Relaxed structures from a DFT study of Os on Si's site in SiC (P63mc)

They can include metastable forms and reference structures, such as a clean host or a free molecule. Learned potentials proposed many of the starting structures, and made any amorphous part.

A periodic cell (C80OsSi79), relaxed in HSE06:
160
Lattice="-6.1558 10.6622 0 7.6948 -2.6655 -10.0772 -12.3116 -5.3311 0" pbc="T T T"
Si -1.539 -2.666 -10.072
Si 4.618 -2.664 -10.075
Si -9.231 0 -10.075
Si -10.77 2.666 -10.076
Si -1.54 2.662 -10.074
Si 1.541 2.664 -10.075
Si -3.08 5.331 -10.074
C -6.156 -5.332 -8.19
C -3.081 -5.343 -8.201
C -7.698 -2.665 -8.192
C -4.629 -2.663 -8.202
C -1.539 -2.666 -8.161
C 1.551 -2.662 -8.2
C 4.621 -2.664 -8.188
C -9.232 0 -8.187
C -6.156 -0.001 -8.191
C -3.087 0.006 -8.201
C 0.009 0.008 -8.2
C 3.08 0.001 -8.189
C -10.772 2.663 -8.189
C -7.694 2.665 -8.19
C -4.619 2.664 -8.193
C -1.541 2.664 -8.186
C 1.542 2.668 -8.188
C -6.154 5.32 -8.201
C -3.079 5.33 -8.186
C 0 5.33 -8.188
Si -4.619 -6.225 -7.56
Si -6.162 -3.554 -7.561
Si -3.105 -3.57 -7.58
Si 0.027 -3.57 -7.58
Si -7.695 -0.889 -7.558
Si -4.618 -0.889 -7.561
Si -1.539 -0.858 -7.58
Si 1.541 -0.888 -7.561
Si 4.618 -0.888 -7.558
Si -9.232 1.776 -7.558
Si -6.156 1.776 -7.56
Si -3.082 1.779 -7.56
Si 0.004 1.782 -7.559
Si 3.077 1.778 -7.558
Si -7.695 4.441 -7.561
Si -4.616 4.437 -7.56
Si -1.538 4.442 -7.557
Si 1.541 4.444 -7.558
Si -3.071 7.108 -7.56
Si 0.002 7.106 -7.558
C -7.694 -6.221 -5.664
C -9.239 -3.553 -5.663
C -6.18 -3.556 -5.666
C -3.179 -3.612 -5.7
C -10.769 -0.883 -5.663
C -7.696 -0.889 -5.663
C -4.621 -0.888 -5.664
C 1.543 -0.887 -5.665
C -1.538 -0.775 -5.7
C -12.307 1.771 -5.664
C -9.231 1.776 -5.663
C -6.156 1.776 -5.664
C -3.085 1.791 -5.666
C 0.009 1.798 -5.665
C -10.785 4.423 -5.665
C -7.695 4.439 -5.664
C -4.607 4.429 -5.666
C -1.537 4.442 -5.663
C -6.056 7.052 -5.7
C -3.055 7.106 -5.666
Os -1.539 -2.666 -5.099
Si -9.231 -5.329 -5.041
Si -6.159 -5.333 -5.041
Si -10.769 -2.656 -5.039
Si -7.706 -2.664 -5.039
Si -4.653 -2.665 -5.033
Si -9.232 0.002 -5.04
Si -6.159 0 -5.04
Si -3.096 0.025 -5.032
Si 0.02 0.029 -5.033
Si -13.839 2.665 -5.041
Si -10.774 2.654 -5.039
Si -7.694 2.662 -5.04
Si -4.618 2.664 -5.039
Si -1.539 2.668 -5.041
Si -9.25 5.299 -5.033
Si -6.142 5.302 -5.033
Si -3.074 5.329 -5.042
Si 0.001 5.329 -5.04
Si -4.581 7.999 -5.033
C -9.232 -5.331 -3.152
C -12.312 -0.001 -3.15
C -13.847 2.666 -3.153
C -4.617 2.665 -3.151
C -1.54 2.664 -3.152
C -12.31 5.331 -3.153
C -3.079 5.331 -3.153
C -10.771 -2.663 -3.149
C -7.698 -2.665 -3.149
C -4.623 -2.665 -3.146
C -9.233 0 -3.15
C -6.157 0 -3.149
C -3.081 0.002 -3.146
C 0.004 0.004 -3.147
C -10.772 2.661 -3.15
C -7.694 2.664 -3.149
C -9.235 5.325 -3.146
C -6.155 5.326 -3.146
C -7.695 7.996 -3.088
C -4.61 7.998 -3.147
Si -10.769 -4.441 -2.519
Si -7.694 -4.444 -2.523
Si -12.313 -1.778 -2.521
Si -9.234 -1.775 -2.518
Si -6.159 -1.777 -2.517
Si -3.088 -1.772 -2.505
Si -13.851 0.889 -2.523
Si -10.772 0.886 -2.519
Si -7.696 0.888 -2.518
Si -4.618 0.891 -2.518
Si -1.538 0.887 -2.52
Si -15.385 3.554 -2.518
Si -12.311 3.554 -2.523
Si -9.235 3.55 -2.517
Si -6.154 3.552 -2.518
Si -3.078 3.554 -2.521
Si -10.772 6.219 -2.519
Si -7.695 6.207 -2.505
Si -4.617 6.22 -2.52
Si -6.145 8.89 -2.506
C -10.771 -4.445 -0.627
C -12.312 -1.778 -0.627
C -9.234 -1.776 -0.622
C -6.157 -1.777 -0.624
C -13.854 0.89 -0.63
C -10.773 0.887 -0.622
C -7.695 0.888 -0.621
C -4.615 0.891 -0.626
C -1.538 0.887 -0.624
C -15.387 3.554 -0.624
C -12.313 3.554 -0.63
C -9.234 3.552 -0.624
C -6.152 3.554 -0.626
C -3.077 3.554 -0.626
C -13.85 6.217 -0.63
C -10.772 6.219 -0.624
C -7.695 6.212 -0.611
C -4.618 6.221 -0.625
C -9.239 8.888 -0.611
C -6.15 8.887 -0.612
Si -10.774 -2.67 -0.008
Si -7.695 -2.671 -0.008
Si -12.317 0 -0.009
Si -6.151 0.002 -0.006
Si -13.85 2.665 -0.003
Si -10.777 2.667 -0.008
Si -7.691 2.668 -0.006
Si -4.615 2.666 -0.001
Si -1.539 2.665 -0.002
Si -15.388 5.33 -0.002
Si -12.312 5.33 -0.004
Si -3.079 5.332 -0.004
Si -7.695 7.996 0

A periodic cell (C80OsSi79), relaxed in HSE06:
160
Lattice="-6.1558 10.6622 0 7.6948 -2.6655 -10.0772 -12.3116 -5.3311 0" pbc="T T T"
Si -4.617 -2.669 -10.074
Si -6.156 -0.001 -10.075
Si -3.079 -0.002 -10.075
Si -7.697 2.666 -10.074
Si -4.618 2.665 -10.075
Si -1.539 2.663 -10.076
C -6.234 -5.288 -8.223
C -2.998 -5.286 -8.222
C -7.705 -2.656 -8.191
C -4.617 -2.664 -8.185
C -1.525 -2.65 -8.189
C 1.541 -2.664 -8.189
C 4.614 -2.668 -8.187
C -9.23 -0.014 -8.191
C -6.156 -0.001 -8.187
C -3.08 -0.001 -8.186
C -0.003 0.004 -8.189
C 3.058 0.003 -8.192
C -10.773 2.576 -8.223
C -7.692 2.664 -8.185
C -4.616 2.665 -8.186
C -1.542 2.66 -8.187
C 1.537 2.664 -8.189
C -6.134 5.336 -8.189
C -3.072 5.33 -8.188
C -0.006 5.312 -8.19
Os -4.616 -6.22 -7.557
Si 0.006 -3.551 -7.556
Si -6.169 -3.531 -7.553
Si -3.062 -3.527 -7.553
Si -7.695 -0.889 -7.557
Si -4.618 -0.887 -7.556
Si -1.537 -0.88 -7.557
Si 1.53 -0.887 -7.558
Si 4.586 -0.89 -7.554
Si -9.219 1.753 -7.553
Si -6.153 1.775 -7.556
Si -3.079 1.774 -7.557
Si -0.001 1.778 -7.558
Si 3.074 1.778 -7.558
Si -7.662 4.442 -7.553
Si -4.606 4.442 -7.557
Si -1.541 4.433 -7.557
Si 1.539 4.438 -7.557
Si -3.079 7.106 -7.558
Si -0.016 7.082 -7.553
C -7.698 -6.219 -5.66
C -9.234 -3.554 -5.663
C -6.158 -3.554 -5.66
C -3.074 -3.552 -5.661
C -10.772 -0.889 -5.663
C -7.695 -0.889 -5.662
C -4.618 -0.89 -5.662
C -1.539 -0.887 -5.663
C 1.538 -0.888 -5.664
C -12.312 1.773 -5.66
C -9.234 1.774 -5.66
C -6.157 1.776 -5.663
C -3.079 1.775 -5.663
C 0 1.777 -5.663
C -7.69 4.445 -5.66
C -4.614 4.442 -5.663
C -1.539 4.44 -5.663
C -6.154 7.109 -5.662
C -3.076 7.108 -5.664
C -10.773 4.442 -5.545
Si -6.165 -5.327 -5.016
Si -7.695 -2.666 -5.038
Si -4.617 -2.667 -5.038
Si -1.537 -2.665 -5.039
Si -9.234 -0.001 -5.038
Si -6.156 -0.001 -5.039
Si -3.079 -0.001 -5.04
Si 0 0 -5.041
Si 3.076 0 -5.038
Si -13.85 2.665 -5.038
Si -10.773 2.654 -5.016
Si -7.696 2.666 -5.038
Si -4.618 2.664 -5.041
Si -1.54 2.664 -5.041
Si 1.539 2.665 -5.04
Si -9.224 5.336 -5.017
Si -6.152 5.332 -5.038
Si -3.076 5.332 -5.041
Si 0 5.328 -5.038
Si -4.614 7.997 -5.041
C -10.771 -2.665 -3.151
C -7.693 -2.667 -3.15
C -9.233 0.001 -3.151
C -3.08 -0.002 -3.152
C 0 -0.001 -3.152
C -4.62 2.664 -3.154
C -1.541 2.665 -3.152
C -3.077 5.333 -3.154
C -7.695 7.995 -3.152
C -4.614 7.996 -3.154
C -9.234 -5.331 -3.15
C -4.616 -2.667 -3.149
C -12.311 -0.001 -3.15
C -6.156 0 -3.15
C -13.85 2.665 -3.148
C -10.773 2.655 -3.129
C -7.696 2.666 -3.15
C -12.32 5.335 -3.129
C -9.226 5.335 -3.13
C -6.154 5.332 -3.149
Si -10.772 -4.444 -2.524
Si -7.699 -4.44 -2.51
Si -12.312 -1.777 -2.524
Si -9.228 -1.774 -2.526
Si -6.154 -1.777 -2.519
Si -3.077 -1.778 -2.519
Si -13.85 0.888 -2.519
Si -10.773 0.882 -2.51
Si -7.694 0.889 -2.52
Si -4.617 0.888 -2.52
Si -1.542 0.886 -2.525
Si -15.389 3.554 -2.519
Si -12.312 3.553 -2.512
Si -9.234 3.553 -2.513
Si -6.157 3.555 -2.52
Si -3.083 3.556 -2.529
Si -10.772 6.219 -2.513
Si -7.69 6.221 -2.511
Si -4.615 6.22 -2.521
Si -6.155 8.88 -2.528
C -10.772 -4.444 -0.63
C -12.312 -1.777 -0.63
C -9.22 -1.77 -0.637
C -6.151 -1.776 -0.625
C -13.85 0.887 -0.623
C -10.773 0.883 -0.617
C -7.692 0.891 -0.625
C -4.616 0.889 -0.625
C -1.541 0.887 -0.632
C -15.39 3.554 -0.623
C -12.313 3.553 -0.618
C -9.235 3.552 -0.62
C -6.159 3.555 -0.626
C -3.091 3.56 -0.64
C -13.854 6.221 -0.617
C -10.773 6.22 -0.619
C -7.694 6.218 -0.62
C -4.617 6.219 -0.627
C -9.232 8.885 -0.624
C -6.155 8.871 -0.639
Si -10.759 -2.658 -0.03
Si -7.689 -2.663 0
Si -9.229 0.003 0
Si -6.154 0.001 -0.001
Si -3.077 0 0
Si 0 -0.015 -0.031
Si -7.696 2.667 0
Si -4.622 2.666 -0.004
Si -1.552 2.672 -0.031
Si -6.155 5.331 0
Si -3.08 5.333 -0.004
Si -10.77 7.996 0.001
Si -7.695 7.992 -0.002
Si -4.616 7.993 -0.003
